Relaxed crystal structures

CuSiB6 (Cmce), relaxed in HSEsol:
{"group": "Cmce", "cell": {"a": 6.173, "b": 10.926, "c": 8.302}, "sites": [["Cu", "8f", 0, 0.1959, 0.687], ["Si", "8f", 0, 0.3389, 0.8945], ["B", "16g", 0.156, 0.9596, 0.1686], ["B", "16g", 0.23, 0.0776, 0.0316], ["B", "8f", 0, 0.1, 0.1539], ["B", "8f", 0, 0.1527, 0.9492]]}

CuSiB6 (Aea2), relaxed in HSEsol:
{"group": "Aea2", "cell": {"a": 8.277, "b": 10.928, "c": 6.17}, "sites": [["Cu", "8b", 0.6728, 0.2083, 0.13], ["Si", "8b", 0.8924, 0.3367, 0.0023], ["B", "8b", 0.1677, 0.9591, 0.1581], ["B", "8b", 0.1702, 0.9609, 0.8489], ["B", "8b", 0.0333, 0.077, 0.2349], ["B", "8b", 0.0304, 0.0779, 0.774], ["B", "8b", 0.1542, 0.0994, 0.0049], ["B", "8b", 0.9456, 0.1516, 0.0046]]}

CuSiB6 (Pbca), relaxed in HSEsol:
{"group": "Pbca", "cell": {"a": 6.165, "b": 10.926, "c": 8.283}, "sites": [["Cu", "8c", 0.1191, 0.2072, 0.6751], ["Si", "8c", 0.9982, 0.3367, 0.8931], ["B", "8c", 0.1532, 0.9604, 0.1695], ["B", "8c", 0.8437, 0.9592, 0.1683], ["B", "8c", 0.2304, 0.0769, 0.0329], ["B", "8c", 0.7695, 0.0781, 0.0307], ["B", "8c", 0.0004, 0.0995, 0.1541], ["B", "8c", 0.0018, 0.1517, 0.946]]}

CuSiB6 (Pbcn), relaxed in HSEsol:
{"group": "Pbcn", "cell": {"a": 8.301, "b": 6.169, "c": 10.924}, "sites": [["Cu", "8d", 0.6793, 0.8507, 0.9525], ["Si", "8d", 0.8941, 0.7629, 0.0873], ["B", "8d", 0.1679, 0.8944, 0.7107], ["B", "8d", 0.1687, 0.5845, 0.7094], ["B", "8d", 0.0324, 0.9703, 0.8271], ["B", "8d", 0.0312, 0.5093, 0.828], ["B", "8d", 0.1542, 0.7384, 0.8498], ["B", "8d", 0.9468, 0.7445, 0.902]]}

Cu4TiS4 (I-42m), relaxed in HSEsol:
{"group": "I-42m", "cell": {"a": 5.523, "c": 10.39}, "sites": [["Ti", "2a", 0, 0, 0], ["Cu", "4c", 0, 0.5, 0], ["Cu", "4d", 0, 0.5, 0.25], ["S", "8i", 0.2363, 0.2363, 0.1245]]}

Cu4TiS4 (I-42m), relaxed in HSEsol:
{"group": "I-42m", "cell": {"a": 5.398, "c": 10.489}, "sites": [["Ti", "2a", 0, 0, 0], ["Cu", "4c", 0, 0.5, 0], ["Cu", "4e", 0, 0, 0.2595], ["S", "8i", 0.2417, 0.2417, 0.1246]]}

CuBS2 (Pna21), relaxed in HSEsol:
{"group": "Pna2_1", "cell": {"a": 5.704, "b": 6.946, "c": 5.597}, "sites": [["Cu", "4a", 0.0847, 0.6259, 0], ["B", "4a", 0.0624, 0.1263, -0.0083], ["S", "4a", 0.054, 0.1004, 0.3397], ["S", "4a", 0.1113, 0.6488, 0.3968]]}

Cu3AsS4 (Pmn21), relaxed in HSEsol:
{"group": "Pmn2_1", "cell": {"a": 7.336, "b": 6.374, "c": 6.086}, "sites": [["As", "2a", 0, 0.8294, 0], ["Cu", "2a", 0, 0.1546, 0.4999], ["Cu", "4b", 0.2483, 0.3274, 1.0077], ["S", "2a", 0, 0.8228, 0.3622], ["S", "2a", 0, 0.1525, 0.8755], ["S", "4b", 0.2544, 0.3355, 0.3803]]}
